Relaxed structures: Fm-3m Pb(100) on Fm-3m Pt(111)

5 cells of Pb(100) on 9 of Pt(111), with [001] along [1-21]; the film is strained by +0.9% and −2.9% in the plane and +1.9% along its normal. The learned potential PET-MAD placed the film on the substrate, for up to three pairs of terminations. DFT then relaxed up to 6 Å on each side of the interface, with the rest of the substrate held and the rest of the film rigid, and the same atoms of each slab alone.

The interface (Pb25Pt54), relaxed in r2SCAN+rVV10:
79
Lattice="0 4.8199 0 -12.5224 -2.4099 0 0 0 38.4" pbc="T T F"
Pt -11.129 -1.602 7.273
Pt -8.346 -1.602 7.273
Pt -12.521 0.808 7.273
Pt -9.738 0.808 7.273
Pt -6.955 0.808 7.273
Pt -4.172 0.808 7.273
Pt -1.389 0.808 7.273
Pt -5.564 3.218 7.273
Pt -2.781 3.218 7.273
Pt -9.739 -0.803 9.564
Pt -6.956 -0.803 9.564
Pt -4.173 -0.803 9.564
Pt -11.13 1.607 9.564
Pt -8.347 1.607 9.564
Pt -5.565 1.607 9.564
Pt -2.782 1.607 9.564
Pt 0.001 1.607 9.564
Pt -1.391 4.017 9.564
Pt -11.131 0 11.816
Pt -8.348 0 11.816
Pt -5.566 0 11.816
Pt -2.783 0 11.816
Pt 0 0 11.816
Pt -9.74 2.41 11.816
Pt -6.957 2.41 11.816
Pt -4.174 2.41 11.816
Pt -1.391 2.41 11.816
Pt -11.129 -1.61 14.046
Pt -9.737 0.806 14.046
Pt -8.343 3.211 14.047
Pt -6.949 0.794 14.061
Pt -4.168 0.801 14.052
Pt -1.39 0.797 14.055
Pt -5.558 3.206 14.053
Pt -2.782 3.212 14.053
Pt 0 3.204 14.061
Pt -12.517 -0.818 16.32
Pt -9.738 -0.8 16.298
Pt -6.956 -0.819 16.319
Pt -4.178 -0.803 16.319
Pt -11.13 1.596 16.305
Pt -8.343 1.593 16.304
Pt -5.546 1.593 16.319
Pt -2.773 1.605 16.318
Pt -1.404 4.001 16.32
Pt -2.804 0.043 18.638
Pt -6.94 2.333 18.588
Pt -9.734 2.45 18.576
Pt -4.142 2.454 18.633
Pt -0.005 4.743 18.59
Pt -11.113 -0.009 18.658
Pt -8.352 -0.01 18.658
Pt -5.587 -0.048 18.661
Pt -1.357 2.361 18.66
Pb -12.312 -1.139 20.939
Pb -7.133 -1.137 20.936
Pb -9.725 1.086 20.919
Pb -4.65 1.144 20.979
Pb -2.258 3.561 20.983
Pb -9.717 -1.248 23.707
Pb -12.215 1.179 23.71
Pb -7.219 1.174 23.708
Pb -2.199 1.166 23.738
Pb -4.716 3.573 23.736
Pb -12.225 -1.237 26.085
Pb -7.216 -1.237 26.085
Pb -9.721 1.173 26.085
Pb -4.712 1.173 26.085
Pb -2.207 3.583 26.085
Pb -9.72 -1.238 28.693
Pb -12.224 1.172 28.693
Pb -7.215 1.172 28.693
Pb -2.206 1.172 28.693
Pb -4.711 3.582 28.693
Pb -12.221 -1.239 31.108
Pb -7.212 -1.239 31.108
Pb -9.717 1.171 31.108
Pb -4.708 1.171 31.108
Pb -2.203 3.581 31.108

The strained slab of Fm-3m Pb(100) alone (Pb25), relaxed in r2SCAN+rVV10:
25
Lattice="0 4.8199 0 -12.5224 -2.4099 0 0 0 23.04" pbc="T T F"
Pb -12.242 -1.235 6.529
Pb -7.227 -1.24 6.532
Pb -9.732 1.169 6.532
Pb -4.724 1.173 6.53
Pb -2.219 3.581 6.53
Pb -9.742 -1.24 8.887
Pb -12.246 1.174 8.884
Pb -7.236 1.17 8.888
Pb -2.227 1.171 8.887
Pb -4.73 3.581 8.886
Pb -12.23 -1.24 11.511
Pb -7.221 -1.24 11.511
Pb -9.726 1.17 11.511
Pb -4.717 1.17 11.511
Pb -2.212 3.58 11.511
Pb -9.725 -1.24 14.119
Pb -12.229 1.169 14.119
Pb -7.22 1.169 14.119
Pb -2.211 1.169 14.119
Pb -4.716 3.579 14.119
Pb -12.226 -1.242 16.535
Pb -7.217 -1.242 16.535
Pb -9.722 1.168 16.535
Pb -4.713 1.168 16.535
Pb -2.208 3.578 16.535
